Relaxed point defects in Zn3Te2Se (Cc)

Each is one defect in a periodic cell, named by the atoms that it adds and removes. Nearby atoms may have rearranged, and its site needn't be the most stable one. Unless it was free, the lattice is the bulk crystal's, which may come from another functional.

One interstitial O atom (OSe12Te24Zn36), relaxed in r2SCAN+rVV10 with the lattice free:
73
Lattice="-8.5045 6.334 -6.8324 -8.4653 -6.2917 -6.8421 -4.8252 -12.6002 13.7103" pbc="T T T"
Zn -14.35 1.082 -10.075
Se -11.987 0.89 -9.482
Te -12.042 -3.153 -9.349
Te -15.7 -1.038 -9.318
Zn -12.002 0.772 -7.005
Zn -15.781 -5.26 -6.841
Zn -12.103 -2.985 -6.732
Zn -8.336 -1.034 -6.711
Zn -8.516 3.311 -6.726
Se -17.053 -7.142 -5.866
Te -13.305 -5.146 -5.907
Te -9.627 -3.18 -5.905
Se -13.269 -1.017 -5.887
Te -9.661 1.092 -5.904
Zn -16.983 -7.198 -3.388
Zn -9.665 -7.235 -3.419
Zn -6.064 -0.955 -3.403
Zn -13.16 -5.227 -3.29
Zn -9.663 -3.272 -3.285
Zn -9.557 1.059 -3.278
Zn -6.073 3.035 -3.288
Te -18.109 -9.391 -2.465
Te -10.825 -9.419 -2.486
Te -14.483 -7.36 -2.508
Se -10.843 -5.281 -2.477
Te -14.501 -3.117 -2.485
Te -10.865 -1.063 -2.478
Te -3.592 -1.146 -2.469
Se -7.234 1.02 -2.475
Te -7.196 -3.12 -2.435
O -4.735 -4.156 -0.247
Zn -14.557 -11.641 0.011
Zn -10.882 -5.33 0.007
Zn -10.907 -9.293 0.133
Zn -14.388 -7.334 0.129
Zn -7.071 -7.299 0.128
Zn -10.881 -0.982 0.138
Zn -3.462 -0.917 0.134
Zn -18.194 -9.283 0.155
Zn -7.495 -2.846 0.161
Te -15.704 -9.461 0.937
Te -8.424 -9.424 0.942
Se -12.069 -7.281 0.942
Te -8.413 -5.183 0.939
Te -12.081 -3.174 0.949
Se -1.156 -1.001 0.941
Te -19.327 -11.499 0.986
Te -12.105 -11.485 0.952
Te -5.043 -2.801 1.069
Zn -15.673 -13.645 3.329
Zn -4.814 -7.295 3.413
Zn -12.114 -7.233 3.427
Zn -11.959 -11.546 3.576
Zn -15.746 -9.622 3.559
Zn -8.49 -9.571 3.555
Zn -8.341 -5.237 3.558
Zn -4.853 -3.356 3.634
Zn -12.126 -3.272 3.568
Te -13.244 -13.686 4.37
Se -9.639 -11.579 4.391
Te -13.268 -9.403 4.373
Te -9.652 -7.355 4.369
Se -13.286 -5.283 4.383
Se -6.018 -5.349 4.372
Zn -13.269 -17.942 6.856
Zn -9.689 -11.643 6.872
Zn -6.052 -9.373 6.951
Zn -9.56 -7.329 6.994
Se -7.211 -7.357 7.723
Se -10.844 -13.605 7.819
Te -7.216 -11.568 7.791
Te -10.858 -9.471 7.805
Zn -7.112 -11.624 10.422
